Relaxed point defects in InAgSiSe4 (I-4)

Each is one defect in a periodic cell, named by the atoms that it adds and removes. Nearby atoms may have rearranged, and its site needn't be the most stable one. Unless it was free, the lattice is the bulk crystal's, which may come from another functional.

B in place of one Si atom (Ag8BIn8Se32Si7, charge -1), loosely relaxed in r2SCAN:
56
Lattice="-12.2338 0 0 0 -12.2338 0 -6.1169 -6.1169 10.3204" pbc="T T T"
In -6.122 -12.215 0.016
Ag -2.956 -9.158 0.047
In -6.116 -6.121 0.013
In -12.216 -12.128 0.102
Ag -9.254 -9.208 0.05
In -12.26 -6.21 0.098
Se -4.703 -10.602 1.495
Se -7.52 -7.756 1.485
Se -10.832 -4.504 1.51
Se -4.716 -4.492 1.512
Se -7.514 -1.637 1.493
Se -1.397 -1.629 1.49
Se -10.948 -10.47 1.601
Se -1.281 -7.889 1.6
B -12.226 -9.174 2.594
Si -6.11 -9.175 2.593
Si -12.23 -3.06 2.583
Si -6.112 -3.056 2.606
Se -13.527 -10.453 3.577
Se -10.936 -7.882 3.567
Se -10.812 -13.886 3.691
Se -4.686 -13.876 3.693
Se -7.548 -10.571 3.684
Se -4.678 -7.77 3.681
Se -13.656 -4.457 3.702
Se -7.545 -4.462 3.697
Ag -12.275 -12.157 5.112
In -15.187 -9.186 5.08
In -9.28 -9.155 5.073
Ag -12.213 -6.211 5.113
In -15.282 -15.28 5.177
In -9.192 -15.294 5.173
Ag -6.121 -12.209 5.193
Ag -6.126 -6.151 5.19
Se -13.869 -13.647 6.649
Se -4.407 -10.764 6.611
Se -7.825 -7.598 6.624
Se -10.601 -4.716 6.625
Se -7.77 -13.69 6.669
Se -10.559 -10.825 6.653
Se -13.906 -7.544 6.687
Se -4.461 -4.681 6.652
Si -15.282 -12.213 7.736
Si -9.185 -6.136 7.728
Si -9.158 -12.238 7.764
Si -15.304 -6.112 7.773
Se -7.753 -16.974 8.818
Se -16.706 -13.609 8.839
Se -13.846 -10.816 8.843
Se -13.877 -16.927 8.863
Se -10.578 -13.643 8.878
Se -7.702 -10.868 8.866
Se -16.764 -7.47 8.887
Se -10.619 -7.521 8.854
Ag -15.321 -9.172 10.317
Ag -9.155 -9.192 10.312

B in place of one Si atom (Ag8BIn8Se32Si7, charge +1), relaxed in r2SCAN:
56
Lattice="-12.2338 0 0 0 -12.2338 0 -6.1169 -6.1169 10.3204" pbc="T T T"
In -6.131 -12.245 0.034
In -6.107 -6.095 0.033
Ag -9.146 -3.12 0.025
Ag -3.093 -3.019 0.024
Se -11.358 -9.982 1.16
Se -0.893 -8.344 1.171
Se -4.696 -4.496 1.533
Se -7.523 -1.647 1.509
Se -4.733 -10.669 1.593
Se -7.5 -7.695 1.574
Se -10.804 -4.523 1.567
Se -1.435 -1.615 1.561
Si -6.114 -9.174 2.639
Si -12.229 -3.06 2.614
Si -6.109 -3.063 2.611
B -12.22 -9.175 2.945
Se -10.78 -13.862 3.647
Se -4.692 -13.881 3.704
Se -7.601 -10.568 3.683
Se -13.513 -10.477 3.713
Se -10.934 -7.864 3.708
Se -4.62 -7.772 3.665
Se -13.675 -4.479 3.667
Se -7.545 -4.466 3.703
In -15.297 -15.293 5.17
In -9.169 -15.278 5.163
Ag -12.188 -12.219 5.178
Ag -6.148 -12.215 5.167
In -15.218 -9.15 5.181
In -9.243 -9.191 5.19
Ag -12.281 -6.149 5.187
Ag -6.092 -6.147 5.153
Se -13.834 -13.687 6.63
Se -4.414 -10.793 6.605
Se -7.808 -7.565 6.629
Se -10.62 -4.674 6.608
Se -7.752 -13.695 6.692
Se -10.567 -10.83 6.736
Se -4.485 -4.67 6.669
Se -13.899 -7.534 6.755
Si -15.219 -12.212 7.676
Si -9.238 -6.135 7.68
Si -9.154 -12.274 7.788
Si -15.318 -6.08 7.785
Se -7.796 -16.942 8.726
Se -16.671 -13.621 8.733
Se -13.816 -10.82 8.814
Se -10.644 -7.519 8.827
Se -13.877 -16.926 8.894
Se -10.591 -13.656 8.909
Se -7.757 -10.861 8.925
Se -16.711 -7.474 8.961
In -18.197 -12.175 10.244
In -6.3 -6.169 10.249
Ag -9.311 -15.457 10.296
Ag -15.161 -15.138 10.277

B in place of one Si atom (Ag8BIn8Se32Si7, charge +3), loosely relaxed in r2SCAN:
56
Lattice="-12.2338 0 0 0 -12.2338 0 -6.1169 -6.1169 10.3204" pbc="T T T"
In -0.037 -12.214 0.048
Ag -9.19 -3.076 0.073
In -6.093 -0.044 0.06
Se -10.972 -10.398 1.443
Se -1.29 -7.935 1.403
Se -7.486 -7.741 1.404
Se -4.653 -10.61 1.505
Se -10.844 -4.535 1.52
Se -4.67 -4.494 1.537
Se -7.512 -1.654 1.543
Se -1.429 -1.643 1.514
B -12.231 -9.141 2.447
Si -6.083 -9.156 2.545
Si -12.259 -3.084 2.606
Si -6.103 -3.086 2.636
Se -11.048 -7.855 3.564
Se -4.669 -7.7 3.617
Se -10.785 -13.905 3.653
Se -4.677 -13.897 3.735
Se -7.524 -10.548 3.651
Se -13.37 -10.344 3.673
Se -13.687 -4.497 3.694
Se -7.54 -4.508 3.704
In -9.251 -9.123 5.012
Ag -12.164 -12.167 5.064
In -3.004 -9.095 5.054
In -15.261 -15.294 5.217
Ag -6.106 -12.202 5.172
Ag -12.255 -6.198 5.161
Ag -6.089 -6.133 5.216
In -9.179 -3.093 5.163
Se -4.381 -10.769 6.537
Se -7.75 -13.671 6.622
Se -13.809 -13.615 6.616
Se -10.558 -10.786 6.593
Se -7.838 -7.562 6.581
Se -10.632 -4.697 6.639
Se -13.878 -7.553 6.72
Se -4.451 -4.694 6.696
Si -15.223 -12.182 7.69
Si -9.132 -12.208 7.706
Si -9.23 -6.144 7.721
Si -15.303 -6.127 7.822
Se -7.774 -16.974 8.804
Se -16.685 -13.585 8.773
Se -10.569 -13.589 8.824
Se -7.706 -10.795 8.793
Se -13.848 -10.749 8.829
Se -10.638 -7.562 8.835
Se -13.872 -16.954 8.931
Se -16.741 -7.533 8.913
Ag -9.184 -15.304 10.263
Ag -15.348 -15.233 10.309
In -6.138 -12.253 10.305
In -12.197 -12.155 10.298
Ag -9.169 -9.191 10.306

B in place of one Si atom (Ag8BIn8Se32Si7, atomic moments summing to 0.7 μB), loosely relaxed in r2SCAN:
56
Lattice="-12.2338 0 0 0 -12.2338 0 -6.1169 -6.1169 10.3204" pbc="T T T"
In -6.114 -12.231 0.022
Ag -9.259 -9.185 0.049
Ag -2.983 -9.158 0.021
In -6.116 -6.112 0.008
Ag -9.209 -3.068 0.021
In -12.24 -12.136 0.086
In -12.27 -6.221 0.082
Se -4.69 -10.606 1.497
Se -7.522 -7.752 1.482
Se -10.847 -4.526 1.518
Se -4.71 -4.499 1.51
Se -7.522 -1.636 1.496
Se -1.402 -1.63 1.5
Se -10.951 -10.467 1.597
Se -1.304 -7.903 1.594
B -12.235 -9.178 2.558
Si -6.108 -9.176 2.576
Si -12.239 -3.069 2.593
Si -6.115 -3.062 2.594
Se -10.806 -13.894 3.688
Se -4.69 -13.885 3.685
Se -7.544 -10.582 3.661
Se -13.447 -10.404 3.702
Se -11.014 -7.921 3.663
Se -4.685 -7.752 3.656
Se -13.681 -4.466 3.693
Se -7.548 -4.468 3.686
Ag -12.227 -12.196 5.144
In -9.22 -9.178 5.091
In -3.032 -9.16 5.099
Ag -12.27 -6.175 5.149
In -15.302 -15.282 5.179
Ag -6.123 -12.225 5.183
Ag -6.129 -6.138 5.185
In -9.175 -3.067 5.172
Se -13.878 -13.649 6.646
Se -4.432 -10.775 6.62
Se -7.805 -7.597 6.636
Se -10.59 -4.722 6.621
Se -7.764 -13.695 6.672
Se -10.558 -10.822 6.652
Se -13.913 -7.549 6.696
Se -4.474 -4.681 6.661
Si -15.285 -12.214 7.739
Si -9.187 -6.146 7.733
Si -9.153 -12.249 7.765
Si -15.316 -6.104 7.783
Se -7.755 -16.966 8.807
Se -16.719 -13.622 8.823
Se -13.856 -10.813 8.846
Se -10.624 -7.534 8.846
Se -13.881 -16.932 8.876
Se -10.594 -13.644 8.86
Se -7.71 -10.871 8.871
Se -16.754 -7.475 8.906
Ag -9.159 -9.191 10.316

B in place of one Si atom (Ag8BIn8Se32Si7, charge +2, atomic moments summing to 0.7 μB), relaxed in r2SCAN:
56
Lattice="-12.2338 0 0 0 -12.2338 0 -6.1169 -6.1169 10.3204" pbc="T T T"
In -6.126 -12.25 0.041
In -6.104 -6.089 0.042
Ag -9.153 -3.126 0.036
Ag -3.095 -3.017 0.019
Se -11.351 -9.979 1.157
Se -0.895 -8.351 1.159
Se -4.688 -4.489 1.538
Se -7.527 -1.65 1.514
Se -4.723 -10.666 1.601
Se -7.506 -7.692 1.578
Se -10.799 -4.532 1.577
Se -1.436 -1.619 1.558
Si -6.118 -9.176 2.635
Si -12.23 -3.064 2.611
Si -6.11 -3.064 2.614
B -12.227 -9.174 2.924
Se -10.782 -13.868 3.656
Se -4.7 -13.875 3.718
Se -7.605 -10.58 3.673
Se -13.499 -10.47 3.737
Se -10.964 -7.87 3.743
Se -4.637 -7.759 3.668
Se -13.684 -4.48 3.666
Se -7.54 -4.474 3.707
In -9.16 -15.286 5.164
In -3.066 -15.289 5.173
Ag -12.174 -12.217 5.175
Ag -6.157 -12.214 5.181
In -9.219 -9.199 5.187
In -15.247 -9.142 5.171
Ag -12.296 -6.135 5.192
Ag -6.095 -6.14 5.172
Se -13.824 -13.679 6.621
Se -4.413 -10.799 6.602
Se -7.804 -7.571 6.636
Se -10.618 -4.681 6.603
Se -7.75 -13.702 6.696
Se -10.57 -10.822 6.726
Se -13.898 -7.538 6.74
Se -4.483 -4.669 6.674
Si -15.212 -12.209 7.68
Si -9.241 -6.144 7.684
Si -9.154 -12.274 7.783
Si -15.308 -6.071 7.787
Se -7.797 -16.943 8.719
Se -16.666 -13.623 8.727
Se -13.816 -10.81 8.819
Se -10.651 -7.53 8.823
Se -13.862 -16.924 8.89
Se -10.593 -13.65 8.906
Se -7.754 -10.852 8.906
Se -16.692 -7.479 8.955
In -18.197 -12.164 10.233
In -6.303 -6.18 10.231
Ag -9.323 -15.459 10.285
Ag -15.149 -15.129 10.265
